Relaxed structures from a DFT study of Cu(hfac)(cod) adsorbed on Al-terminated θ-CuAl2(001)

They can include metastable forms and reference structures, such as a clean host or a free molecule. Learned potentials proposed many of the starting structures, and made any amorphous part.

A slab (Al80C13Cu31F6H13O2), relaxed in rev-vdW-DF2 with the first 60 atoms held:
145
Lattice="13.5152 0 0 0 13.5152 0 0 0 27.5" pbc="T T F"
Al 2.275 0.068 6
Al 5.474 0.428 6
Al 13.447 2.275 6
Al 3.131 2.635 6
Al 7.681 2.771 6
Al 10.88 3.131 6
Al 5.338 4.978 6
Al 8.537 5.338 6
Al 13.087 5.474 6
Al 2.771 5.834 6
Al 10.744 7.681 6
Al 0.428 8.041 6
Al 4.978 8.177 6
Al 8.177 8.537 6
Al 2.635 10.384 6
Al 5.834 10.744 6
Al 10.384 10.88 6
Al 0.068 11.24 6
Al 8.041 13.087 6
Al 11.24 13.447 6
Cu 0 0 7.218
Cu 9.461 1.352 7.218
Cu 5.406 2.703 7.218
Cu 1.352 4.055 7.218
Cu 10.812 5.406 7.218
Cu 6.758 6.758 7.218
Cu 2.703 8.109 7.218
Cu 12.164 9.461 7.218
Cu 8.109 10.812 7.218
Cu 4.055 12.164 7.218
Al 3.987 0.924 8.435
Al 7.186 1.284 8.435
Al 11.736 1.419 8.435
Al 1.419 1.779 8.435
Al 9.393 3.627 8.435
Al 12.591 3.987 8.435
Al 3.627 4.122 8.435
Al 6.826 4.482 8.435
Al 1.284 6.33 8.435
Al 4.482 6.69 8.435
Al 9.033 6.826 8.435
Al 12.232 7.186 8.435
Al 6.69 9.033 8.435
Al 9.889 9.393 8.435
Al 0.924 9.529 8.435
Al 4.122 9.889 8.435
Al 12.096 11.736 8.435
Al 1.779 12.096 8.435
Al 6.33 12.232 8.435
Al 9.529 12.591 8.435
Cu 0 0 9.653
Cu 9.461 1.352 9.653
Cu 5.406 2.703 9.653
Cu 1.352 4.055 9.653
Cu 10.812 5.406 9.653
Cu 6.758 6.758 9.653
Cu 2.703 8.109 9.653
Cu 12.164 9.461 9.653
Cu 8.109 10.812 9.653
Cu 4.055 12.164 9.653
Al 2.286 0.114 10.794
Al 5.493 0.427 10.813
Al 13.432 2.299 10.805
Al 7.671 2.807 10.781
Al 10.885 3.131 10.827
Al 5.318 5.003 10.781
Al 8.529 5.346 10.846
Al 13.081 5.493 10.811
Al 2.79 5.848 10.806
Al 10.72 7.673 10.784
Al 0.416 8.023 10.821
Al 8.164 8.517 10.839
Al 2.636 10.375 10.813
Al 5.826 10.679 10.773
Al 10.394 10.901 10.814
Al 0.103 11.23 10.798
Al 8.018 13.083 10.817
Al 11.231 13.438 10.806
Al 3.132 2.669 10.859
Al 5 8.139 10.891
Cu 0.004 0.017 12.111
Cu 9.447 1.349 12.127
Cu 5.374 2.715 12.126
Cu 1.378 4.09 12.142
Cu 10.76 5.382 12.133
Cu 6.81 6.757 12.094
Cu 12.179 9.468 12.127
Cu 8.099 10.775 12.148
Cu 4.056 12.177 12.109
Cu 2.743 8.075 12.167
Al 9.832 9.209 12.94
Al 9.196 3.629 13.016
Al 3.712 4.432 13.036
Al 4.252 9.888 12.99
Al 12.059 11.775 13.046
Al 3.929 0.936 13.083
Al 7.146 1.238 13.078
Al 11.755 1.494 13.069
Al 1.447 1.79 13.087
Al 12.599 3.986 13.098
Al 6.705 4.519 13.149
Al 1.141 6.385 13.068
Al 0.964 9.576 13.075
Al 1.77 12.072 13.069
Al 6.33 12.229 13.091
Al 9.564 12.578 13.078
Al 12.104 7.18 13.163
Al 6.782 8.991 13.31
Al 8.991 6.637 13.459
Al 4.686 6.899 13.464
Cu 10.735 8.312 14.984
O 6.719 8.45 15.012
O 8.62 6.195 15.167
C 5.735 7.47 15.278
H 10.822 10.984 15.617
C 7.523 5.662 15.709
C 6.256 6.177 15.772
H 12.94 7.043 15.84
H 8.72 9.91 15.797
F 4.199 9.209 15.919
F 8.876 3.715 16.102
H 0.017 9.328 16.116
H 5.529 5.558 16.304
C 4.763 8.029 16.31
C 10.726 10.202 16.382
H 10.884 6.079 16.489
C 12.283 7.652 16.473
C 9.52 9.57 16.465
C 7.827 4.442 16.573
F 3.731 7.168 16.561
F 6.776 3.599 16.709
C 11.115 7.072 16.889
C 12.891 8.951 16.933
H 8.273 7.964 17.016
C 11.887 10.057 17.333
H 12.434 11.012 17.36
F 5.349 8.287 17.517
C 9.088 8.543 17.472
F 8.187 4.825 17.84
H 0.063 8.752 17.777
C 10.197 7.585 17.97
H 8.636 9.057 18.342
H 9.703 6.72 18.435
H 11.517 9.885 18.352
H 10.793 8.066 18.757

A slab (Al80C13Cu31F6H13O2), relaxed in rev-vdW-DF2 with the first 60 atoms held:
145
Lattice="13.5152 0 0 0 13.5152 0 0 0 27.5" pbc="T T F"
Al 2.275 0.068 6
Al 5.474 0.428 6
Al 13.447 2.275 6
Al 3.131 2.635 6
Al 7.681 2.771 6
Al 10.88 3.131 6
Al 5.338 4.978 6
Al 8.537 5.338 6
Al 13.087 5.474 6
Al 2.771 5.834 6
Al 10.744 7.681 6
Al 0.428 8.041 6
Al 4.978 8.177 6
Al 8.177 8.537 6
Al 2.635 10.384 6
Al 5.834 10.744 6
Al 10.384 10.88 6
Al 0.068 11.24 6
Al 8.041 13.087 6
Al 11.24 13.447 6
Cu 0 0 7.218
Cu 9.461 1.352 7.218
Cu 5.406 2.703 7.218
Cu 1.352 4.055 7.218
Cu 10.812 5.406 7.218
Cu 6.758 6.758 7.218
Cu 2.703 8.109 7.218
Cu 12.164 9.461 7.218
Cu 8.109 10.812 7.218
Cu 4.055 12.164 7.218
Al 3.987 0.924 8.435
Al 7.186 1.284 8.435
Al 11.736 1.419 8.435
Al 1.419 1.779 8.435
Al 9.393 3.627 8.435
Al 12.591 3.987 8.435
Al 3.627 4.122 8.435
Al 6.826 4.482 8.435
Al 1.284 6.33 8.435
Al 4.482 6.69 8.435
Al 9.033 6.826 8.435
Al 12.232 7.186 8.435
Al 6.69 9.033 8.435
Al 9.889 9.393 8.435
Al 0.924 9.529 8.435
Al 4.122 9.889 8.435
Al 12.096 11.736 8.435
Al 1.779 12.096 8.435
Al 6.33 12.232 8.435
Al 9.529 12.591 8.435
Cu 0 0 9.653
Cu 9.461 1.352 9.653
Cu 5.406 2.703 9.653
Cu 1.352 4.055 9.653
Cu 10.812 5.406 9.653
Cu 6.758 6.758 9.653
Cu 2.703 8.109 9.653
Cu 12.164 9.461 9.653
Cu 8.109 10.812 9.653
Cu 4.055 12.164 9.653
Al 2.267 0.076 10.805
Al 5.516 0.42 10.796
Al 13.409 2.269 10.81
Al 3.136 2.617 10.808
Al 7.697 2.794 10.809
Al 10.89 3.142 10.825
Al 5.306 4.978 10.811
Al 8.542 5.336 10.83
Al 13.076 5.516 10.787
Al 2.764 5.843 10.832
Al 10.759 7.688 10.848
Al 0.417 8.04 10.843
Al 4.973 8.205 10.814
Al 8.22 8.546 10.79
Al 2.57 10.386 10.772
Al 5.835 10.728 10.813
Al 10.405 10.897 10.785
Al 11.247 13.421 10.797
Al 0.037 11.22 10.892
Al 8.068 13.084 10.859
Cu 1.337 4.05 12.049
Cu 9.476 1.332 12.139
Cu 5.401 2.714 12.126
Cu 6.763 6.776 12.124
Cu 12.166 9.432 12.078
Cu 8.125 10.839 12.129
Cu 4.067 12.16 12.106
Cu 10.816 5.454 12.155
Cu 2.666 8.092 12.151
Cu 13.484 13.47 12.165
Al 4.471 6.608 13.039
Al 9.05 7.008 13.03
Al 1.782 11.969 12.982
Al 9.828 12.511 13.032
Al 3.957 0.927 13.062
Al 7.175 1.257 13.083
Al 11.757 1.486 13.087
Al 1.454 1.737 13.083
Al 9.374 3.633 13.097
Al 6.885 4.475 13.071
Al 1.104 6.348 13.094
Al 6.631 9.077 13.073
Al 4.102 9.88 13.09
Al 6.341 12.285 13.085
Al 12.567 4.028 13.151
Al 3.618 4.1 13.183
Al 9.936 9.5 13.152
Al 0.887 9.401 13.29
Al 12.111 7.268 13.39
Al 12.291 11.533 13.472
Cu 1.327 4.058 14.424
O 0.402 9.575 14.99
O 11.783 7.556 15.129
C 12.891 10.507 15.267
H 3.13 7.102 15.588
C 11.231 8.597 15.752
C 11.647 9.897 15.802
F 1.049 12.13 15.872
H 13.171 2.985 15.967
H 4.126 5.001 15.959
F 9.264 7.249 16.076
H 0.924 7.66 16.11
H 1.872 2.348 16.166
H 12.417 5.356 16.209
C 0.335 3.768 16.329
C 2.605 6.432 16.284
C 13.422 11.503 16.294
C 1.665 3.388 16.446
H 11.015 10.567 16.389
C 1.341 6.768 16.591
F 12.513 12.49 16.557
C 10.089 8.164 16.664
C 3.449 5.295 16.782
C 13.118 4.931 16.946
F 9.31 9.187 17.086
C 2.749 4.024 17.298
H 3.533 3.265 17.44
F 0.22 10.936 17.49
H 4.118 5.665 17.583
C 0.432 6.071 17.563
H 12.473 4.503 17.738
F 10.585 7.549 17.777
H 13.231 6.809 17.954
H 2.332 4.21 18.299
H 0.994 5.698 18.43

A slab (Al80C13Cu31F6H13O2), relaxed in rev-vdW-DF2 with the first 60 atoms held:
145
Lattice="13.5152 0 0 0 13.5152 0 0 0 27.5" pbc="T T F"
Al 2.275 0.068 6
Al 5.474 0.428 6
Al 13.447 2.275 6
Al 3.131 2.635 6
Al 7.681 2.771 6
Al 10.88 3.131 6
Al 5.338 4.978 6
Al 8.537 5.338 6
Al 13.087 5.474 6
Al 2.771 5.834 6
Al 10.744 7.681 6
Al 0.428 8.041 6
Al 4.978 8.177 6
Al 8.177 8.537 6
Al 2.635 10.384 6
Al 5.834 10.744 6
Al 10.384 10.88 6
Al 0.068 11.24 6
Al 8.041 13.087 6
Al 11.24 13.447 6
Cu 0 0 7.218
Cu 9.461 1.352 7.218
Cu 5.406 2.703 7.218
Cu 1.352 4.055 7.218
Cu 10.812 5.406 7.218
Cu 6.758 6.758 7.218
Cu 2.703 8.109 7.218
Cu 12.164 9.461 7.218
Cu 8.109 10.812 7.218
Cu 4.055 12.164 7.218
Al 3.987 0.924 8.435
Al 7.186 1.284 8.435
Al 11.736 1.419 8.435
Al 1.419 1.779 8.435
Al 9.393 3.627 8.435
Al 12.591 3.987 8.435
Al 3.627 4.122 8.435
Al 6.826 4.482 8.435
Al 1.284 6.33 8.435
Al 4.482 6.69 8.435
Al 9.033 6.826 8.435
Al 12.232 7.186 8.435
Al 6.69 9.033 8.435
Al 9.889 9.393 8.435
Al 0.924 9.529 8.435
Al 4.122 9.889 8.435
Al 12.096 11.736 8.435
Al 1.779 12.096 8.435
Al 6.33 12.232 8.435
Al 9.529 12.591 8.435
Cu 0 0 9.653
Cu 9.461 1.352 9.653
Cu 5.406 2.703 9.653
Cu 1.352 4.055 9.653
Cu 10.812 5.406 9.653
Cu 6.758 6.758 9.653
Cu 2.703 8.109 9.653
Cu 12.164 9.461 9.653
Cu 8.109 10.812 9.653
Cu 4.055 12.164 9.653
Al 2.269 0.071 10.808
Al 5.521 0.418 10.793
Al 13.428 2.288 10.82
Al 3.123 2.606 10.804
Al 7.705 2.787 10.805
Al 10.898 3.136 10.81
Al 5.333 4.988 10.807
Al 8.535 5.337 10.826
Al 13.079 5.499 10.776
Al 2.798 5.824 10.811
Al 10.751 7.692 10.845
Al 0.407 8.053 10.834
Al 4.976 8.202 10.815
Al 8.212 8.549 10.783
Al 2.57 10.392 10.772
Al 5.834 10.726 10.813
Al 10.411 10.901 10.78
Al 11.255 13.431 10.807
Al 0.031 11.22 10.891
Al 8.077 13.087 10.861
Cu 9.5 1.325 12.145
Cu 5.421 2.703 12.114
Cu 1.36 4.042 12.128
Cu 10.778 5.464 12.13
Cu 6.758 6.775 12.127
Cu 2.667 8.116 12.144
Cu 12.168 9.407 12.097
Cu 8.125 10.845 12.127
Cu 4.071 12.162 12.108
Cu 13.482 13.479 12.167
Al 1.091 6.39 12.927
Al 9.034 7.028 13.019
Al 1.782 11.972 12.987
Al 9.847 12.506 13.036
Al 3.975 0.929 13.073
Al 7.195 1.258 13.086
Al 11.797 1.574 13.074
Al 1.481 1.735 13.062
Al 9.383 3.622 13.092
Al 12.577 4.124 13.146
Al 3.662 4.17 13.055
Al 6.894 4.468 13.073
Al 4.476 6.661 13.078
Al 6.642 9.076 13.079
Al 4.117 9.887 13.09
Al 6.345 12.29 13.082
Al 9.932 9.519 13.152
Al 0.893 9.435 13.305
Al 12.025 7.224 13.469
Al 12.317 11.533 13.464
Cu 0.211 5.434 14.963
O 0.364 9.508 15.01
O 11.62 7.61 15.184
C 12.903 10.495 15.278
H 2.566 6.557 15.546
H 0.142 2.843 15.709
C 11.091 8.714 15.718
C 11.61 9.979 15.774
F 1.134 12.027 15.908
H 11.678 4.104 16
H 3.055 4.293 16.002
F 9.154 7.357 16.142
C 1.935 6.067 16.3
H 0.657 7.745 16.294
H 10.992 10.711 16.298
C 13.469 11.467 16.306
C 0.179 3.668 16.432
C 12.555 4.413 16.582
C 9.856 8.439 16.572
F 8.995 9.485 16.63
F 12.611 12.501 16.557
C 2.47 4.758 16.816
C 0.859 6.772 16.76
H 11.49 6.118 17.223
H 1.871 2.75 17.338
C 1.404 3.747 17.307
F 0.215 10.881 17.511
H 3.194 4.944 17.631
C 12.307 5.491 17.598
C 0.005 6.396 17.944
F 10.211 8.159 17.866
H 1.104 3.984 18.336
H 13.123 7.321 18.387
H 11.932 5.026 18.529
H 0.627 5.92 18.715

A slab (Al80C13Cu31F6H13O2), relaxed in rev-vdW-DF2 with the first 60 atoms held:
145
Lattice="13.5152 0 0 0 13.5152 0 0 0 27.5" pbc="T T F"
Al 2.275 0.068 6
Al 5.474 0.428 6
Al 13.447 2.275 6
Al 3.131 2.635 6
Al 7.681 2.771 6
Al 10.88 3.131 6
Al 5.338 4.978 6
Al 8.537 5.338 6
Al 13.087 5.474 6
Al 2.771 5.834 6
Al 10.744 7.681 6
Al 0.428 8.041 6
Al 4.978 8.177 6
Al 8.177 8.537 6
Al 2.635 10.384 6
Al 5.834 10.744 6
Al 10.384 10.88 6
Al 0.068 11.24 6
Al 8.041 13.087 6
Al 11.24 13.447 6
Cu 0 0 7.218
Cu 9.461 1.352 7.218
Cu 5.406 2.703 7.218
Cu 1.352 4.055 7.218
Cu 10.812 5.406 7.218
Cu 6.758 6.758 7.218
Cu 2.703 8.109 7.218
Cu 12.164 9.461 7.218
Cu 8.109 10.812 7.218
Cu 4.055 12.164 7.218
Al 3.987 0.924 8.435
Al 7.186 1.284 8.435
Al 11.736 1.419 8.435
Al 1.419 1.779 8.435
Al 9.393 3.627 8.435
Al 12.591 3.987 8.435
Al 3.627 4.122 8.435
Al 6.826 4.482 8.435
Al 1.284 6.33 8.435
Al 4.482 6.69 8.435
Al 9.033 6.826 8.435
Al 12.232 7.186 8.435
Al 6.69 9.033 8.435
Al 9.889 9.393 8.435
Al 0.924 9.529 8.435
Al 4.122 9.889 8.435
Al 12.096 11.736 8.435
Al 1.779 12.096 8.435
Al 6.33 12.232 8.435
Al 9.529 12.591 8.435
Cu 0 0 9.653
Cu 9.461 1.352 9.653
Cu 5.406 2.703 9.653
Cu 1.352 4.055 9.653
Cu 10.812 5.406 9.653
Cu 6.758 6.758 9.653
Cu 2.703 8.109 9.653
Cu 12.164 9.461 9.653
Cu 8.109 10.812 9.653
Cu 4.055 12.164 9.653
Al 2.274 0.052 10.83
Al 5.488 0.414 10.807
Al 13.419 2.302 10.827
Al 3.127 2.602 10.794
Al 7.695 2.786 10.813
Al 10.902 3.157 10.836
Al 5.322 4.967 10.802
Al 8.536 5.318 10.8
Al 13.088 5.509 10.843
Al 2.801 5.818 10.767
Al 4.978 8.208 10.802
Al 8.209 8.528 10.764
Al 2.597 10.382 10.814
Al 5.828 10.73 10.81
Al 10.417 10.908 10.798
Al 0.077 11.219 10.807
Al 8.034 13.099 10.823
Al 11.246 13.449 10.821
Al 10.773 7.679 10.865
Al 0.42 8.043 10.908
Cu 9.465 1.349 12.126
Cu 5.411 2.697 12.118
Cu 1.348 4.052 12.117
Cu 6.714 6.752 12.102
Cu 2.682 8.112 12.111
Cu 8.107 10.844 12.112
Cu 4.04 12.147 12.122
Cu 13.51 13.514 12.123
Cu 10.812 5.458 12.157
Cu 12.181 9.399 12.155
Al 1.505 1.739 13.033
Al 4.439 6.626 13.036
Al 8.951 6.883 13.04
Al 9.828 9.364 13.026
Al 3.98 0.914 13.094
Al 7.175 1.234 13.08
Al 11.764 1.534 13.057
Al 9.361 3.64 13.088
Al 3.635 4.139 13.072
Al 6.87 4.466 13.074
Al 1.278 6.309 13.063
Al 6.692 9.041 13.086
Al 4.182 9.86 13.069
Al 12.139 11.684 13.132
Al 1.721 11.956 13.064
Al 6.321 12.268 13.086
Al 9.658 12.56 13.062
Al 12.587 4.063 13.241
Al 0.915 9.475 13.336
Al 11.975 7.21 13.5
O 0.214 7.004 14.506
O 11.169 7.731 15.047
C 0.612 8.334 15.085
Cu 13.237 4.984 15.417
H 1.731 3.318 15.505
F 2.738 7.269 15.489
H 13.475 1.76 15.705
H 10.838 3.907 15.866
C 11.748 8.621 15.867
C 13.057 8.941 15.907
C 1.826 8.153 15.983
F 9.767 9.923 16.071
F 2.464 9.338 16.175
C 1.021 3.488 16.327
C 0.091 2.343 16.632
C 11.627 4.017 16.618
H 13.379 9.708 16.612
H 11.186 6.07 16.731
H 2.023 5.277 16.822
C 10.751 9.288 16.781
H 11.512 1.913 16.944
C 1.211 4.601 17.102
C 11.826 5.275 17.126
C 12.204 2.736 17.178
F 1.529 7.688 17.241
H 0.575 1.658 17.355
F 10.116 8.377 17.571
F 11.307 10.211 17.598
H 12.94 6.73 18.188
H 12.238 2.809 18.274
C 12.707 5.66 18.285
C 0.517 4.866 18.416
H 0.338 3.912 18.932
H 1.194 5.446 19.061
H 12.135 5.563 19.228
